Relaxed crystal structures

MnInTeO6 (Pc), relaxed in r2SCAN+U:
{"group": "Pc", "cell": {"a": 4.721, "b": 4.724, "c": 10.33, "beta": 115.03}, "sites": [["Mn", "2a", 0, 0.2396, 0], ["In", "2a", 0.3366, 0.2671, 0.3326], ["Te", "2a", 0.6702, 0.2392, 0.666], ["O", "2a", 0.016, 0.4121, 0.8322], ["O", "2a", 0.3342, 0.0458, 0.5136], ["O", "2a", 0.3825, 0.4753, 0.1626], ["O", "2a", 0.6484, 0.0467, 0.8238], ["O", "2a", 0.7286, 0.4389, 0.5169], ["O", "2a", 0.9615, 0.0546, 0.1574]]}

NaMnAsO4 (Pnma), relaxed in r2SCAN+U:
{"group": "Pnma", "cell": {"a": 10.846, "b": 6.384, "c": 5.165}, "sites": [["Na", "4a", 0, 0, 0], ["Mn", "4c", 0.2189, 0.25, 0.4929], ["As", "4c", 0.3963, 0.25, 0.9417], ["O", "4c", 0.0429, 0.25, 0.6718], ["O", "4c", 0.3902, 0.25, 0.2662], ["O", "8d", 0.1763, 0.5439, 0.2963]]}

Ca2MnReO6 (P21/c), relaxed in r2SCAN+U:
{"group": "P2_1/c", "cell": {"a": 5.428, "b": 5.632, "c": 9.424, "beta": 124.38}, "sites": [["Ca", "4e", 0.2318, 0.0595, 0.7444], ["Mn", "2a", 0, 0, 0], ["Re", "2d", 0.5, 0, 0.5], ["O", "4e", 0.1596, 0.1872, 0.4519], ["O", "4e", 0.2741, 0.7207, 0.4467], ["O", "4e", 0.3585, 0.0349, 0.2602]]}
